Relaxed surfaces of HfGaGe (Cmcm)

Miller indices refer to the conventional cell with roughly a = 3.8 Å, b = 14.8 Å, c = 3.8 Å. A slab's termination, or an adsorbate's site, needn't be the most stable one. Unless it was free, the lattice is the bulk crystal's, which may come from another functional.

A (010) slab with CO added as an adsorbate (1 C, 4 Ga, 4 Ge, 4 Hf and 1 O atoms), relaxed in RPBE with the first 8 atoms held:
14
Lattice="3.8718 3.848 0 -3.8718 3.848 0 0 0 20.4176" pbc="T T F"
Ge 0 2.886 6.249
Ge 0 6.734 6.249
Hf -1.936 4.81 6.635
Hf 1.936 4.81 6.635
Ga 0 0.962 8.957
Ga -1.936 2.886 8.96
Ga 1.936 2.886 8.96
Ga 0 4.81 8.957
Hf -0.001 6.733 11.247
Hf -0.001 2.884 11.36
Ge -1.937 4.809 11.634
Ge 1.935 4.809 11.63
C -0.006 2.878 13.596
O -0.009 2.874 14.753

A (010) slab with CO added as an adsorbate (1 C, 4 Ga, 4 Ge, 4 Hf and 1 O atoms), relaxed in RPBE with the first 8 atoms held:
14
Lattice="3.8718 3.848 0 -3.8718 3.848 0 0 0 20.4176" pbc="T T F"
Ge 0 2.886 6.249
Ge 0 6.734 6.249
Hf -1.936 4.81 6.635
Hf 1.936 4.81 6.635
Ga 0 0.962 8.957
Ga -1.936 2.886 8.96
Ga 1.936 2.886 8.96
Ga 0 4.81 8.957
Hf -0.245 2.886 11.386
Hf 0.186 6.734 11.38
Ge 1.877 4.564 11.523
Ge -1.994 5.056 11.523
C -2.195 2.886 12.948
O -1.149 2.886 13.598

A (021) slab (10 Ga, 10 Ge and 10 Hf atoms), relaxed in r2SCAN:
30
Lattice="3.8071 0 0 1.9036 8.2692 0 0 0 31.0397" pbc="T T F"
Ge 3.806 5.605 7.615
Ga 3.804 1.963 8.245
Hf 1.902 7.295 8.598
Hf 1.903 4.035 8.94
Ga 1.903 0.941 9.596
Ge 3.806 6.088 10.126
Ge 3.807 3.522 10.839
Ga 3.806 0.191 11.328
Hf 1.903 5.633 11.991
Hf 1.903 2.212 12.307
Ga 3.806 7.647 13.032
Ge 3.807 4.359 13.458
Ge 3.807 1.767 14.21
Ga 1.903 6.75 14.671
Hf 1.904 3.912 15.34
Hf 1.904 0.514 15.7
Ga 3.808 5.944 16.369
Ge 3.807 2.659 16.83
Ge 3.808 0.067 17.581
Ga 1.904 5.048 18.008
Hf 1.904 2.213 18.733
Hf 3.808 7.062 19.049
Ga 3.808 4.235 19.712
Ge 3.808 0.903 20.201
Ge 1.904 6.606 20.914
Ga 1.904 3.484 21.443
Hf 1.904 0.39 22.099
Hf 3.809 5.4 22.441
Ga 3.81 2.462 22.795
Ge 1.904 7.09 23.424

A (131) slab (10 Ga, 10 Ge and 10 Hf atoms), relaxed in r2SCAN:
30
Lattice="5.3669 0 0 1.3159 8.3828 0 0 0 24.6447" pbc="T T F"
Ge 3.448 6.451 7.33
Ge 2.108 4.207 7.465
Ga 0.724 0.869 7.647
Ga 3.526 0.935 7.673
Hf 4.748 3.741 7.694
Hf 6.101 6.673 7.814
Hf 2.054 2.317 9.71
Ge 6.071 5.056 9.913
Ga 4.676 8.022 9.945
Ga 2.006 8.072 9.999
Ge 4.741 2.68 10.105
Hf 3.364 5.434 10.054
Hf 4.766 1.024 12.232
Ge 3.392 3.763 12.262
Ga 2.051 6.758 12.334
Ga 4.735 6.794 12.31
Ge 2.078 1.407 12.383
Hf 0.704 4.145 12.413
Ge 0.729 2.489 14.54
Ga 4.78 5.48 14.646
Hf 3.422 8.118 14.591
Ge 4.766 0.114 14.732
Ga 2.111 5.53 14.7
Hf 3.416 2.853 14.934
Hf 6.052 6.88 16.831
Hf 0.722 1.428 16.951
Ga 1.944 4.234 16.972
Ga 4.746 4.3 16.998
Ge 3.362 0.962 17.18
Ge 3.338 7.101 17.315

A (151) slab (12 Ga, 12 Ge and 12 Hf atoms), relaxed in r2SCAN:
36
Lattice="5.3669 0 0 -1.3848 9.9536 0 0 0 26.8583" pbc="T T F"
Ge 4.792 0.824 8.148
Hf 2.086 0.458 8.303
Ga 0.759 7.617 8.314
Ge 0.772 3.072 8.453
Hf 3.459 3.215 9.013
Ga -0.656 5.739 9.325
Ga 2.17 5.788 9.354
Hf 3.366 8.486 9.913
Ge 0.68 8.941 10.521
Ge 3.423 1.212 10.752
Hf 0.699 1.501 10.917
Ga 2.008 4.057 11.34
Ga 4.722 4.097 11.417
Hf 0.723 6.637 11.907
Ge 3.407 7.006 12.219
Ge -0.699 9.372 12.71
Hf 1.998 9.637 12.968
Ga 4.75 2.24 13.441
Ga 2.071 2.301 13.418
Hf 3.438 4.858 13.89
Ge 0.768 5.123 14.148
Ge 2.028 7.489 14.639
Hf -0.654 7.858 14.951
Ga 2.099 0.444 15.441
Ga 4.813 0.484 15.518
Hf 0.754 3.04 15.942
Ge 3.397 3.329 16.107
Ge -0.611 5.554 16.338
Hf 2.07 6.009 16.945
Ga 3.266 8.707 17.504
Ga 0.725 8.756 17.533
Hf 3.362 1.326 17.846
Ge 0.682 1.469 18.405
Ga -0.69 6.878 18.545
Hf 4.735 4.083 18.555
Ge 2.029 3.717 18.71
